Relaxed surfaces of TiIr5Mn8 (Cmmm)

Miller indices refer to the conventional cell with roughly a = 3.8 Å, b = 27.2 Å, c = 3.8 Å. A slab's termination, or an adsorbate's site, needn't be the most stable one. Unless it was free, the lattice is the bulk crystal's, which may come from another functional.

A (171) slab (25 Ir, 40 Mn and 5 Ti atoms), relaxed in r2SCAN:
70
Lattice="5.323 0 0 -1.6544 16.6205 0 0 0 23.6012" pbc="T T F"
Mn 1.164 10.118 7.243
Mn 2.385 3.058 7.272
Mn 2.349 12.529 7.328
Mn -0.331 12.573 7.292
Mn 3.604 14.966 7.271
Mn 1.172 5.459 7.36
Mn 3.844 5.502 7.373
Mn -0.187 7.9 7.396
Ti 3.717 0.646 7.49
Ir 1.1 0.684 7.515
Ir 2.495 7.792 7.464
Ir 3.817 10.22 7.475
Ir 0.924 14.903 7.477
Ir -0.27 3.113 7.56
Mn -0.143 11.072 9.514
Ir 3.804 13.438 9.53
Mn 3.912 4.008 9.613
Mn 1.276 4.058 9.64
Ir -0.101 6.323 9.577
Mn 2.559 6.435 9.632
Mn 3.885 8.67 9.563
Ir 1.206 8.775 9.593
Mn 2.508 11.117 9.563
Mn 1.145 13.464 9.588
Ti -0.27 15.868 9.577
Ir 2.41 15.882 9.615
Mn -0.022 1.642 9.675
Ir 2.657 1.712 9.652
Mn 1.288 7.201 11.743
Mn 2.592 9.574 11.738
Ir 1.218 11.954 11.733
Mn 2.732 0.164 11.835
Mn 1.349 2.518 11.841
Ir 2.646 4.872 11.787
Ir 3.961 7.279 11.814
Mn -0.065 9.633 11.76
Mn 3.876 11.987 11.765
Ir -0.184 14.386 11.8
Ti 2.477 14.386 11.8
Ir 0.067 0.196 11.868
Mn 4.015 2.577 11.863
Mn -0.004 4.95 11.858
Ir 3.949 10.44 13.949
Mn 1.306 10.509 13.927
Mn 4.1 1.034 14.038
Ir 0.079 3.376 14.008
Mn 2.723 3.481 14.038
Mn 4.048 5.716 13.969
Ir 1.385 5.828 14.024
Mn 0.007 8.093 13.962
Mn 2.695 8.143 13.988
Ti -0.099 12.904 14.023
Ir 2.543 12.89 13.985
Mn -1.514 15.307 14.013
Mn 1.428 1.079 14.087
Ir 1.15 15.333 14.071
Ir 1.553 9.038 16.042
Ir 2.792 1.931 16.126
Ir 4.113 4.359 16.137
Ir 0.183 11.466 16.087
Ti 2.889 11.505 16.112
Ir -1.293 13.868 16.124
Mn 1.471 4.251 16.205
Mn 2.763 6.649 16.229
Mn 0.113 6.692 16.241
Mn 4.221 9.092 16.329
Mn 1.35 13.804 16.33
Mn -0.037 16.198 16.309
Mn 2.606 16.242 16.273
Mn 0.122 2.033 16.358

A (010) slab (5 Ir, 8 Mn and 1 Ti atoms), relaxed in r2SCAN:
14
Lattice="3.698 0 0 0 3.8288 0 0 0 26.6482" pbc="T T F"
Mn 0 0 7.185
Ir 1.849 1.914 7.536
Mn 1.849 0 9.301
Mn 0 1.914 9.374
Mn 0 0 11.33
Ir 1.849 1.914 11.279
Ir 1.849 0 13.324
Ti 0 1.914 13.324
Mn 0 0 15.318
Ir 1.849 1.914 15.369
Mn 1.849 0 17.347
Mn 0 1.914 17.275
Ir 1.849 1.914 19.112
Mn 0 0 19.463

A (151) slab (25 Ir, 40 Mn and 5 Ti atoms, net moment 0.5 μB), relaxed in r2SCAN with the first 26 atoms held:
70
Lattice="5.323 0 0 1.0995 15.2903 0 0 0 26.3676" pbc="T T F"
Ir 2.661 5.288 11.102
Mn 5.323 5.38 11.146
Mn 1.377 2.97 11.459
Mn 4.038 3.027 11.487
Mn 2.754 0.638 11.81
Ir 0.092 0.685 11.832
Ir 2.569 13.555 12.14
Ti 5.231 13.555 12.14
Ir 3.946 11.135 12.449
Mn 1.285 11.182 12.471
Mn 2.661 8.85 12.822
Mn 5.323 8.793 12.794
Mn 4.038 6.44 13.135
Ir 1.377 6.532 13.179
Ir 5.415 4.131 13.497
Mn 2.754 4.223 13.541
Mn 4.131 1.813 13.854
Mn 1.469 1.87 13.882
Mn 1.285 14.771 14.205
Ir 3.946 14.818 14.227
Ti 2.661 12.398 14.536
Ir 5.323 12.398 14.536
Ir 1.377 9.979 14.844
Mn 4.038 10.025 14.866
Mn 2.754 7.636 15.189
Mn 5.415 7.693 15.217
Ti 3.547 0.513 7.496
Ir 0.969 0.451 7.584
Mn 0.975 13.457 7.57
Ir 3.654 13.421 7.8
Mn 2.383 11.111 7.944
Mn 5.064 11.08 7.997
Mn 3.91 8.699 8.261
Ir 1.235 8.826 8.473
Mn 2.578 6.541 8.729
Ir 5.258 6.443 8.811
Mn 3.985 4.136 9.002
Mn 1.333 4.187 8.996
Mn 5.256 1.837 9.406
Ir 2.625 1.878 9.415
Ti 2.452 14.693 9.738
Ir 5.143 14.737 9.749
Ir 1.215 12.296 10.044
Mn 3.885 12.323 10.103
Mn 2.6 9.954 10.375
Mn 5.256 10.008 10.413
Mn 1.31 7.593 10.766
Ir 3.954 7.705 10.787
Mn 1.475 5.287 15.525
Ir 4.132 5.394 15.569
Ir 2.85 2.968 15.886
Mn 5.492 3.079 15.911
Mn 1.548 0.663 16.254
Mn 4.21 0.727 16.295
Mn 4.027 13.65 16.542
Ir 1.363 13.662 16.637
Ir 2.77 11.208 16.934
Ti 5.44 11.253 16.882
Ir 4.247 8.838 17.141
Mn 1.58 8.935 17.396
Mn 5.498 6.51 17.633
Mn 2.838 6.557 17.652
Ir 1.559 4.238 17.86
Mn 4.241 4.155 17.947
Ir 0.249 1.856 18.203
Mn 2.906 1.993 18.404
Mn 2.819 14.905 18.676
Mn 5.511 14.856 18.719
Ir 4.304 12.628 18.758
Mn 1.663 12.366 18.978

A (131) slab (25 Ir, 40 Mn and 5 Ti atoms), relaxed in r2SCAN:
70
Lattice="5.323 0 0 -1.4695 14.335 0 0 0 27.1481" pbc="T T F"
Mn -0.199 11.618 7.431
Mn 2.508 11.603 7.414
Mn 4.904 3.299 7.668
Ir 2.291 3.254 7.967
Mn 1.187 9.277 7.996
Ir 3.846 9.444 8.186
Ti 1.032 1.041 8.549
Ir 3.752 1.039 8.598
Mn -0.174 7.213 8.795
Ir 2.499 7.165 8.916
Ir 3.783 13.097 9.142
Mn 1.107 13.152 9.184
Mn 1.162 4.931 9.465
Mn 3.816 4.997 9.54
Mn -0.144 10.854 9.916
Mn 2.499 10.906 9.932
Mn 2.573 2.648 10.348
Ir -0.064 2.719 10.292
Mn 3.883 8.587 10.66
Ir 1.2 8.705 10.668
Ir 1.303 0.358 11.022
Ti 3.982 0.37 11.008
Ir -0.099 6.369 11.376
Mn 2.553 6.483 11.402
Ir 1.212 12.365 11.748
Mn 3.872 12.415 11.731
Mn 1.276 4.226 12.114
Mn 3.94 4.161 12.105
Mn 2.574 10.118 12.471
Mn -0.086 10.176 12.485
Mn 0.003 1.925 12.842
Ir 2.666 1.959 12.869
Mn 1.281 7.858 13.19
Ir 3.953 7.948 13.231
Ti -0.092 13.965 13.574
Ir 2.569 13.965 13.574
Ir 2.655 5.647 13.917
Mn 0.003 5.737 13.958
Ir 3.942 11.636 14.279
Mn 1.282 11.67 14.306
Mn 1.371 3.418 14.663
Mn 4.034 3.477 14.677
Mn 0.009 9.368 15.035
Mn 2.668 9.433 15.043
Ir 0.073 1.23 15.4
Mn 2.735 1.18 15.418
Mn 4.055 7.112 15.746
Ir 1.384 7.225 15.772
Ir -0.018 13.237 16.126
Ti 2.626 13.225 16.14
Ir 0.085 4.89 16.48
Mn 2.724 5.007 16.488
Mn 4.035 10.946 16.8
Ir 1.349 10.875 16.856
Mn 1.429 2.741 17.232
Mn 4.109 2.689 17.216
Mn 2.791 8.598 17.608
Mn 0.122 8.664 17.683
Mn 0.177 0.443 17.964
Ir 2.825 0.498 18.007
Ir 4.109 6.43 18.233
Mn 1.459 6.382 18.353
Ti 0.253 12.554 18.599
Ir 2.855 12.556 18.55
Ir 2.762 4.151 18.962
Mn 0.098 4.317 19.152
Ir -1.007 10.34 19.181
Mn 1.703 10.295 19.48
Mn 1.484 1.976 19.718
Mn 4.1 1.991 19.735
